Relaxed structures: Fd-3m MgIn2S4(100) on Pm-3m SrTiO3(100)

1 cell of MgIn2S4(100) on 4 of SrTiO3(100), with [01-1] along [010]; the film is strained by +2.5% and +2.5% in the plane and −3.5% along its normal. The learned potential PET-MAD placed the film on the substrate, for up to three pairs of terminations. DFT then relaxed up to 6 Å on each side of the interface, with the rest of the substrate held and the rest of the film rigid, and the same atoms of each slab alone.

The interface (14 In, 7 Mg, 60 O, 28 S, 20 Sr and 20 Ti atoms), relaxed in r2SCAN+rVV10:
149
Lattice="7.804 0 0 0 7.804 0 0 0 51.84" pbc="T T F"
O 1.948 1.948 6.726
O 5.85 1.948 6.726
O 1.948 5.85 6.726
O 5.85 5.85 6.726
Sr 0.004 0.002 6.934
Sr 3.906 0.002 6.934
Sr 0.004 3.904 6.934
Sr 3.906 3.904 6.934
Ti 1.952 1.952 8.626
Ti 5.854 1.952 8.626
Ti 1.952 5.854 8.626
Ti 5.854 5.854 8.626
O 3.901 1.949 8.672
O 7.803 1.949 8.672
O 1.95 3.9 8.671
O 5.852 3.9 8.671
O 3.901 5.851 8.672
O 7.803 5.851 8.672
O 1.95 7.802 8.671
O 5.852 7.802 8.671
O 1.95 1.949 10.637
O 5.852 1.949 10.637
O 1.95 5.851 10.637
O 5.852 5.851 10.637
Sr 0.002 0.001 10.68
Sr 3.904 0.001 10.68
Sr 0.002 3.903 10.68
Sr 3.904 3.903 10.68
O 1.951 0 12.572
O 5.853 0 12.572
O 0 1.951 12.572
Ti 1.951 1.951 12.572
O 3.902 1.951 12.572
Ti 5.853 1.951 12.572
O 1.951 3.902 12.572
O 5.853 3.902 12.572
O 0 5.853 12.572
Ti 1.951 5.853 12.572
O 3.902 5.853 12.572
Ti 5.853 5.853 12.572
Sr 0 0 14.523
Sr 3.902 0 14.523
O 1.951 1.951 14.523
O 5.853 1.951 14.523
Sr 0 3.902 14.523
Sr 3.902 3.902 14.523
O 1.951 5.853 14.523
O 5.853 5.853 14.523
O 1.951 0 16.474
O 5.853 0 16.474
O 0 1.951 16.474
Ti 1.951 1.951 16.474
O 3.902 1.951 16.474
Ti 5.853 1.951 16.474
O 1.951 3.902 16.474
O 5.853 3.902 16.474
O 0 5.853 16.474
Ti 1.951 5.853 16.474
O 3.902 5.853 16.474
Ti 5.853 5.853 16.474
Sr 0 0 18.425
Sr 3.902 0 18.425
O 1.951 1.951 18.425
O 5.853 1.951 18.425
Sr 0 3.902 18.425
Sr 3.902 3.902 18.425
O 1.951 5.853 18.425
O 5.853 5.853 18.425
Ti 5.873 1.949 20.337
O 7.792 1.926 20.335
O 1.918 3.904 20.291
O 3.899 5.82 20.316
Ti 1.979 5.852 20.328
O 5.827 7.801 20.281
Ti 1.965 1.974 20.391
O 3.907 1.977 20.389
Ti 5.856 5.888 20.405
O 7.798 5.873 20.44
O 1.97 7.789 20.416
O 5.874 3.897 20.48
Sr 0.043 0.033 22.329
O 5.893 1.737 22.32
O 1.892 2.05 22.293
O 2.066 5.701 22.305
Sr 3.898 0.047 22.374
Sr 0.067 3.881 22.355
Sr 3.914 3.902 22.354
O 5.716 6.053 22.374
O 5.845 3.914 24.014
O 1.914 7.764 23.965
Ti 5.943 1.936 24.14
O 3.865 2.027 24.091
Ti 1.971 5.941 24.11
O 7.773 5.888 24.126
O 7.749 1.941 24.224
Ti 2.041 2.077 24.282
O 1.892 3.898 24.32
Ti 5.978 5.715 24.28
O 3.807 5.979 24.505
O 5.655 0.141 24.683
In 4.26 7.386 26.241
S 2.276 0.975 26.6
S 5.754 5.486 26.719
Mg 7.367 5.618 28.423
In 2.428 1.639 29.073
S 4.254 3.414 29.069
S 4.33 7.634 29.15
S 0.293 3.401 29.15
S 0.251 7.77 29.254
In 6.05 1.711 29.505
Mg 4.233 5.478 30.446
S 2.164 1.654 31.721
In 0.409 3.607 31.77
S 6.366 5.536 31.759
S 2.147 5.566 31.785
In 0.368 7.528 31.802
S 6.391 1.683 31.976
Mg 4.23 1.656 33.093
S 0.337 3.756 34.374
S 4.241 3.757 34.407
In 2.274 5.557 34.391
In 6.178 5.558 34.39
S 0.312 7.358 34.377
S 4.213 7.356 34.404
Mg 0.329 1.656 35.691
S 2.432 1.642 37.004
S 6.029 1.668 37.002
In 4.234 3.606 36.989
S 2.431 5.543 36.971
S 6.03 5.573 36.973
In 4.228 7.506 36.986
Mg 0.328 5.558 38.286
S 0.381 3.377 39.365
In 2.3 1.56 39.599
In 6.221 1.605 39.584
S 4.202 3.393 39.577
S 4.246 7.641 39.576
S 0.359 7.612 39.729
Mg 4.011 5.529 40.805
In 0.423 3.68 41.828
S 6.266 5.453 41.912
S 6.428 1.799 42.133
S 2.147 1.704 42.242
S 2.104 5.457 42.375
In 0.355 7.413 42.396
Mg 4.305 2.681 43.093
In 6.004 5.491 44.423
S 7.487 7.295 44.809
S 4.64 3.764 45.18

The strained slab of Fd-3m MgIn2S4(100) alone (14 In, 7 Mg and 28 S atoms), relaxed in r2SCAN+rVV10:
49
Lattice="7.804 0 0 0 7.804 0 0 0 32" pbc="T T F"
S 6.032 5.989 6.492
S 2.529 1.054 6.87
In 4.316 7.365 7.23
Mg 7.194 5.655 8.528
In 2.388 1.7 9.288
S 4.343 3.443 9.327
S 0.299 3.5 9.437
S 0.211 7.765 9.543
In 6.128 1.759 9.833
S 4.344 7.606 9.755
Mg 4.274 5.362 10.874
S 2.189 1.702 11.963
In 0.436 3.644 12.081
S 6.403 5.547 12.114
S 2.163 5.588 12.111
In 0.394 7.56 12.099
S 6.423 1.719 12.305
Mg 4.251 1.67 13.405
S 0.357 3.77 14.687
S 4.261 3.771 14.72
In 2.295 5.571 14.703
In 6.199 5.572 14.702
S 0.332 7.372 14.689
S 4.234 7.37 14.716
Mg 0.35 1.67 16.003
S 2.452 1.656 17.316
S 6.05 1.682 17.314
In 4.254 3.62 17.301
S 2.451 5.556 17.284
S 6.051 5.587 17.286
In 4.249 7.52 17.299
Mg 0.349 5.572 18.599
S 0.401 3.391 19.678
In 2.321 1.573 19.912
In 6.241 1.618 19.896
S 4.222 3.407 19.889
S 4.267 7.655 19.888
S 0.38 7.626 20.041
Mg 4.032 5.543 21.117
In 0.444 3.694 22.14
S 6.287 5.466 22.224
S 6.448 1.812 22.445
S 2.168 1.718 22.555
S 2.124 5.471 22.687
In 0.375 7.427 22.708
Mg 4.326 2.695 23.406
In 6.025 5.505 24.735
S 7.508 7.309 25.122
S 4.661 3.777 25.492

The interface (14 In, 7 Mg, 60 O, 28 S, 20 Sr and 20 Ti atoms), relaxed in r2SCAN+rVV10:
149
Lattice="7.804 0 0 0 7.804 0 0 0 51.84" pbc="T T F"
O 1.989 0.035 6.566
O 5.891 0.035 6.566
O 0.046 1.979 6.572
O 3.948 1.979 6.572
O 1.989 3.937 6.566
O 5.891 3.937 6.566
O 0.046 5.881 6.572
O 3.948 5.881 6.572
Ti 1.89 1.905 6.66
Ti 5.792 1.905 6.66
Ti 1.89 5.806 6.66
Ti 5.792 5.806 6.66
Sr 3.867 3.886 8.4
Sr 7.769 3.886 8.4
Sr 3.867 7.787 8.4
Sr 7.769 7.787 8.4
O 1.97 1.957 8.501
O 5.872 1.957 8.501
O 1.97 5.859 8.501
O 5.872 5.859 8.501
O 1.979 0.001 10.452
O 5.881 0.001 10.452
Ti 1.908 1.948 10.469
Ti 5.81 1.948 10.469
O 0.022 1.952 10.451
O 3.924 1.952 10.451
O 1.979 3.902 10.452
O 5.881 3.902 10.452
Ti 1.908 5.85 10.469
Ti 5.81 5.85 10.469
O 0.022 5.854 10.451
O 3.924 5.854 10.451
Sr 0 0 12.39
Sr 3.902 0 12.39
O 1.951 1.951 12.39
O 5.853 1.951 12.39
Sr 0 3.902 12.39
Sr 3.902 3.902 12.39
O 1.951 5.853 12.39
O 5.853 5.853 12.39
O 1.951 0 14.341
O 5.853 0 14.341
O 0 1.951 14.341
Ti 1.951 1.951 14.341
O 3.902 1.951 14.341
Ti 5.853 1.951 14.341
O 1.951 3.902 14.341
O 5.853 3.902 14.341
O 0 5.853 14.341
Ti 1.951 5.853 14.341
O 3.902 5.853 14.341
Ti 5.853 5.853 14.341
Sr 0 0 16.292
Sr 3.902 0 16.292
O 1.951 1.951 16.292
O 5.853 1.951 16.292
Sr 0 3.902 16.292
Sr 3.902 3.902 16.292
O 1.951 5.853 16.292
O 5.853 5.853 16.292
O 1.951 0 18.243
O 5.853 0 18.243
O 0 1.951 18.243
Ti 1.951 1.951 18.243
O 3.902 1.951 18.243
Ti 5.853 1.951 18.243
O 1.951 3.902 18.243
O 5.853 3.902 18.243
O 0 5.853 18.243
Ti 1.951 5.853 18.243
O 3.902 5.853 18.243
Ti 5.853 5.853 18.243
Sr 0.03 0.033 20.158
Sr 3.873 0.033 20.159
O 1.938 1.944 20.165
O 5.863 1.959 20.178
Sr 0.033 3.872 20.158
Sr 3.874 3.873 20.154
O 5.832 5.839 20.223
O 1.963 5.858 20.176
O 1.942 0.001 22.13
O 3.902 1.954 22.093
O 7.803 1.954 22.144
O 1.97 3.903 22.104
Ti 5.859 5.859 22.08
Ti 1.956 1.953 22.197
Ti 5.854 1.956 22.222
O 5.841 3.931 22.225
Ti 1.959 5.86 22.216
O 3.93 5.859 22.232
O 7.775 5.855 22.162
O 5.866 7.776 22.176
Sr 0.022 0.015 23.934
Sr 0.041 3.908 23.939
Sr 3.86 3.868 23.924
Sr 3.907 0.043 23.965
O 1.897 5.827 24.05
O 5.8 1.906 24.056
O 1.986 1.966 24.061
O 5.911 5.899 24.412
In 5.781 5.691 26.516
S 7.287 3.856 26.799
S 3.796 7.022 26.818
Mg 0.668 3.811 28.855
S 5.681 1.604 29.274
In 3.856 7.589 29.28
S 1.678 1.608 29.363
S 5.784 5.803 29.459
S 1.654 5.95 29.469
In 7.486 7.713 29.75
Mg 5.584 3.632 30.695
S 7.761 3.719 31.929
S 3.57 7.655 31.919
In 1.805 1.79 31.968
S 3.52 3.756 32.007
In 1.764 5.733 32.007
S 7.796 7.682 32.224
Mg 5.622 7.639 33.297
S 1.728 1.935 34.578
S 5.633 1.937 34.611
In 3.666 3.737 34.595
In 7.57 3.738 34.594
S 1.703 5.537 34.581
S 5.605 5.536 34.608
Mg 1.721 7.64 35.895
In 5.626 1.786 37.193
S 3.823 3.722 37.175
S 7.422 3.752 37.177
In 5.62 5.686 37.19
S 3.824 7.626 37.208
S 7.421 7.652 37.206
Mg 1.72 3.737 38.491
S 1.772 1.557 39.57
S 5.593 1.573 39.781
S 5.638 5.82 39.78
In 3.692 7.543 39.803
In 7.612 7.588 39.788
S 1.751 5.792 39.933
Mg 5.403 3.709 41.009
In 1.815 1.86 42.032
S 7.658 3.632 42.116
S 0.015 7.782 42.337
S 3.539 7.688 42.446
S 3.495 3.637 42.579
In 1.746 5.593 42.6
Mg 5.697 0.861 43.297
In 7.396 3.671 44.627
S 1.075 5.474 45.013
S 6.032 1.943 45.384
